Relaxed structures from a DFT study of C on Al's site next to N on O's site in Al2O3 (R-3c)

They can include metastable forms, forms that only their symmetry keeps from distorting, and reference structures, such as a clean host or a free molecule. Many lattices were held, and may come from another functional. Learned potentials proposed many of the starting structures, and made any amorphous part.

A supercell with the defect (31 Al, 1 C, 1 N and 47 O atoms, charge -2), relaxed in r2SCAN:
80
Lattice="4.7596 8.2438 0 9.5191 0 0 4.7596 -2.7479 -8.6642" pbc="T T T"
Al 9.538 0.013 -8.459
Al 14.264 0.008 -8.453
Al 11.904 4.128 -8.433
Al 16.651 4.148 -8.408
O 7.911 0.047 -7.768
O 5.541 -1.4 -7.748
O 12.687 5.539 -7.719
O 10.447 -1.365 -7.594
O 12.617 -0.101 -7.595
O 10.257 1.499 -7.592
O 15.012 1.487 -7.581
O 12.823 2.735 -7.585
O 8.07 2.776 -7.6
O 10.249 4.003 -7.589
O 15.002 4.016 -7.575
O 17.395 5.616 -7.583
Al 7.193 1.368 -6.816
Al 11.9 1.367 -6.738
Al 9.616 5.55 -6.731
Al 14.144 5.58 -6.72
Al 11.883 -1.413 -6.261
Al 9.522 2.775 -6.259
Al 14.288 2.766 -6.266
C 6.865 -0.902 -5.899
O 4 -1.487 -5.403
O 9.017 -1.5 -5.352
N 6.366 0.077 -5.374
O 11.201 0.118 -5.415
O 8.599 1.372 -5.429
O 13.362 1.381 -5.409
O 6.41 2.604 -5.417
O 11.172 2.62 -5.414
O 8.725 4.182 -5.411
O 13.541 4.229 -5.419
O 10.821 5.327 -5.351
O 15.786 5.449 -5.416
Al 9.534 -0.011 -4.586
Al 7.126 4.104 -4.584
Al 11.892 4.153 -4.592
Al 4.665 -0.021 -4.512
Al 7.146 1.397 -4.073
Al 11.882 1.395 -4.099
Al 9.507 5.447 -4.098
Al 14.303 5.522 -4.108
O 8.058 0.003 -3.255
O 10.24 1.26 -3.265
O 12.621 2.867 -3.262
O 5.684 4.113 -3.264
O 12.619 5.392 -3.261
O 3.282 0.017 -3.24
O 5.484 1.267 -3.236
O 7.865 2.864 -3.243
O 10.425 4.101 -3.198
O 7.863 5.378 -3.236
O 10.22 6.978 -3.231
O 15.03 6.982 -3.196
Al 9.525 2.734 -2.391
Al 4.745 2.754 -2.409
Al 7.143 6.875 -2.382
Al 11.894 6.868 -2.419
Al 4.751 0.013 -1.891
Al 9.539 0.002 -1.916
Al 7.141 4.128 -1.935
Al 11.891 4.109 -1.925
O 4.066 4.059 -1.155
O 1.661 -0.118 -1.091
O 6.408 -0.111 -1.08
O 4.04 1.506 -1.102
O 8.742 1.494 -1.147
O 10.964 2.744 -1.096
O 6.228 2.757 -1.09
O 8.78 4.016 -1.073
O 6.418 5.599 -1.077
O 11.177 5.61 -1.078
O 8.611 6.835 -1.125
O 13.351 6.885 -1.086
Al 7.143 1.376 -0.231
Al 4.76 5.513 -0.247
Al 9.526 5.505 -0.233
Al 2.376 1.381 -0.04

A supercell with the defect (31 Al, 1 C, 1 N and 47 O atoms, charge -2), relaxed in HSE06:
80
Lattice="4.7596 8.2438 0 9.5191 0 0 4.7596 -2.7479 -8.6642" pbc="T T T"
Al 9.538 0.015 -8.459
Al 14.264 0.008 -8.452
Al 11.905 4.128 -8.432
Al 16.65 4.149 -8.408
O 7.912 0.047 -7.768
O 5.542 -1.399 -7.747
O 12.686 5.54 -7.72
O 10.447 -1.364 -7.594
O 12.617 -0.101 -7.595
O 10.257 1.5 -7.591
O 15.013 1.488 -7.581
O 12.824 2.735 -7.584
O 8.071 2.779 -7.602
O 10.25 4.003 -7.589
O 15.002 4.015 -7.575
O 17.394 5.617 -7.583
Al 7.196 1.373 -6.823
Al 11.9 1.367 -6.739
Al 9.618 5.55 -6.731
Al 14.143 5.581 -6.72
Al 11.882 -1.415 -6.26
Al 9.524 2.775 -6.257
Al 14.288 2.765 -6.265
C 6.862 -0.895 -5.896
O 4 -1.488 -5.404
O 9.019 -1.503 -5.35
N 6.363 0.075 -5.374
O 11.201 0.118 -5.415
O 8.597 1.372 -5.431
O 13.362 1.38 -5.409
O 6.411 2.601 -5.418
O 11.172 2.618 -5.414
O 8.723 4.18 -5.411
O 13.541 4.229 -5.42
O 15.787 5.447 -5.416
O 10.818 5.325 -5.35
Al 9.534 -0.012 -4.588
Al 7.127 4.103 -4.586
Al 11.891 4.153 -4.593
Al 4.66 -0.022 -4.51
Al 7.148 1.4 -4.07
Al 11.881 1.396 -4.098
Al 9.507 5.444 -4.097
Al 14.305 5.522 -4.107
O 8.057 0.003 -3.256
O 10.24 1.26 -3.266
O 12.621 2.867 -3.262
O 5.685 4.113 -3.265
O 12.618 5.391 -3.261
O 3.282 0.018 -3.239
O 5.485 1.267 -3.237
O 7.866 2.865 -3.242
O 10.425 4.1 -3.197
O 7.863 5.378 -3.236
O 10.219 6.979 -3.231
O 15.031 6.982 -3.195
Al 9.526 2.734 -2.391
Al 4.745 2.754 -2.41
Al 7.144 6.875 -2.382
Al 11.894 6.868 -2.421
Al 4.752 0.013 -1.888
Al 9.54 0.001 -1.915
Al 7.142 4.129 -1.934
Al 11.891 4.109 -1.924
O 4.066 4.059 -1.156
O 1.662 -0.119 -1.09
O 6.409 -0.111 -1.08
O 4.042 1.507 -1.102
O 8.742 1.494 -1.148
O 10.963 2.744 -1.096
O 6.228 2.758 -1.09
O 8.781 4.016 -1.073
O 6.419 5.599 -1.076
O 11.178 5.611 -1.078
O 8.612 6.835 -1.124
O 13.351 6.885 -1.087
Al 7.143 1.377 -0.231
Al 4.761 5.514 -0.248
Al 9.527 5.505 -0.234
Al 2.375 1.382 -0.039

A supercell with the defect (31 Al, 1 C, 1 N and 47 O atoms, charge -2), relaxed in PBEsol:
80
Lattice="4.7596 8.2438 0 9.5191 0 0 4.7596 -2.7479 -8.6642" pbc="T T T"
Al 9.538 0.014 -8.458
Al 14.262 0.01 -8.452
Al 11.903 4.126 -8.432
Al 16.65 4.146 -8.402
O 7.909 0.048 -7.768
O 5.538 -1.402 -7.748
O 12.688 5.538 -7.721
O 10.446 -1.364 -7.593
O 12.614 -0.102 -7.594
O 10.256 1.501 -7.591
O 15.008 1.488 -7.58
O 12.823 2.735 -7.585
O 8.069 2.775 -7.595
O 10.248 4.003 -7.587
O 14.999 4.018 -7.572
O 17.394 5.618 -7.58
Al 7.187 1.361 -6.808
Al 11.899 1.369 -6.739
Al 9.612 5.55 -6.729
Al 14.146 5.578 -6.721
Al 11.881 -1.41 -6.26
Al 9.522 2.774 -6.257
Al 14.286 2.765 -6.264
C 6.878 -0.928 -5.93
O 3.999 -1.487 -5.402
O 8.994 -1.498 -5.354
N 6.381 0.059 -5.379
O 11.199 0.119 -5.414
O 8.6 1.374 -5.426
O 13.362 1.381 -5.409
O 6.411 2.599 -5.419
O 11.173 2.622 -5.413
O 8.73 4.192 -5.415
O 13.541 4.229 -5.416
O 10.832 5.35 -5.351
O 15.775 5.45 -5.419
Al 9.531 -0.011 -4.585
Al 7.126 4.104 -4.587
Al 11.89 4.155 -4.59
Al 4.677 -0.02 -4.519
Al 7.147 1.39 -4.075
Al 11.884 1.394 -4.096
Al 9.506 5.453 -4.094
Al 14.299 5.521 -4.104
O 8.06 0.003 -3.251
O 10.24 1.26 -3.264
O 12.62 2.868 -3.261
O 5.684 4.112 -3.266
O 12.619 5.389 -3.256
O 3.285 0.017 -3.24
O 5.485 1.264 -3.239
O 7.865 2.867 -3.247
O 10.427 4.104 -3.202
O 7.859 5.378 -3.24
O 10.219 6.979 -3.228
O 15.026 6.983 -3.199
Al 9.524 2.736 -2.396
Al 4.745 2.752 -2.412
Al 7.142 6.876 -2.386
Al 11.893 6.868 -2.418
Al 4.748 0.012 -1.889
Al 9.538 0.004 -1.912
Al 7.14 4.128 -1.935
Al 11.892 4.108 -1.919
O 4.069 4.058 -1.155
O 1.663 -0.117 -1.09
O 6.407 -0.113 -1.079
O 4.036 1.508 -1.102
O 8.739 1.497 -1.149
O 10.963 2.741 -1.095
O 6.227 2.756 -1.091
O 8.781 4.016 -1.076
O 6.416 5.6 -1.077
O 11.178 5.611 -1.075
O 8.609 6.831 -1.128
O 13.348 6.885 -1.083
Al 7.141 1.374 -0.233
Al 4.758 5.514 -0.246
Al 9.526 5.505 -0.234
Al 2.375 1.38 -0.04

A supercell with the defect (31 Al, 1 C, 1 N and 47 O atoms, charge -2), relaxed in RPBE:
80
Lattice="4.7596 8.2438 0 9.5191 0 0 4.7596 -2.7479 -8.6642" pbc="T T T"
Al 9.539 0.013 -8.457
Al 14.263 0.01 -8.452
Al 11.903 4.126 -8.431
Al 16.65 4.146 -8.403
O 7.912 0.046 -7.762
O 5.537 -1.401 -7.745
O 12.684 5.537 -7.713
O 10.442 -1.365 -7.593
O 12.616 -0.099 -7.594
O 10.258 1.497 -7.591
O 15.01 1.484 -7.579
O 12.819 2.735 -7.585
O 8.064 2.774 -7.595
O 10.25 4.007 -7.588
O 15.001 4.022 -7.572
O 17.397 5.614 -7.58
Al 7.187 1.359 -6.806
Al 11.899 1.368 -6.739
Al 9.613 5.55 -6.729
Al 14.145 5.578 -6.721
Al 11.881 -1.41 -6.26
Al 9.521 2.773 -6.257
Al 14.287 2.766 -6.264
C 6.877 -0.926 -5.929
O 3.998 -1.483 -5.404
O 8.988 -1.496 -5.357
N 6.378 0.061 -5.38
O 11.197 0.115 -5.414
O 8.604 1.373 -5.427
O 13.367 1.381 -5.41
O 6.409 2.604 -5.418
O 11.17 2.625 -5.413
O 8.73 4.189 -5.415
O 13.539 4.226 -5.417
O 10.838 5.352 -5.354
O 15.778 5.452 -5.419
Al 9.53 -0.011 -4.587
Al 7.126 4.104 -4.587
Al 11.891 4.154 -4.591
Al 4.678 -0.019 -4.52
Al 7.146 1.39 -4.076
Al 11.884 1.394 -4.096
Al 9.509 5.454 -4.096
Al 14.297 5.522 -4.106
O 8.056 0.002 -3.253
O 10.242 1.263 -3.265
O 12.623 2.865 -3.262
O 5.68 4.113 -3.266
O 12.621 5.393 -3.258
O 3.281 0.017 -3.241
O 5.487 1.267 -3.239
O 7.867 2.863 -3.247
O 10.423 4.104 -3.202
O 7.862 5.382 -3.241
O 10.222 6.975 -3.23
O 15.029 6.979 -3.2
Al 9.524 2.735 -2.396
Al 4.745 2.752 -2.412
Al 7.143 6.876 -2.386
Al 11.893 6.868 -2.419
Al 4.748 0.013 -1.889
Al 9.539 0.003 -1.912
Al 7.14 4.128 -1.935
Al 11.892 4.107 -1.919
O 4.066 4.061 -1.154
O 1.662 -0.112 -1.091
O 6.405 -0.11 -1.079
O 4.033 1.504 -1.101
O 8.738 1.492 -1.149
O 10.968 2.739 -1.095
O 6.23 2.755 -1.091
O 8.779 4.019 -1.076
O 6.415 5.596 -1.077
O 11.177 5.607 -1.075
O 8.614 6.832 -1.126
O 13.353 6.885 -1.084
Al 7.141 1.374 -0.232
Al 4.758 5.513 -0.246
Al 9.526 5.505 -0.233
Al 2.376 1.379 -0.037
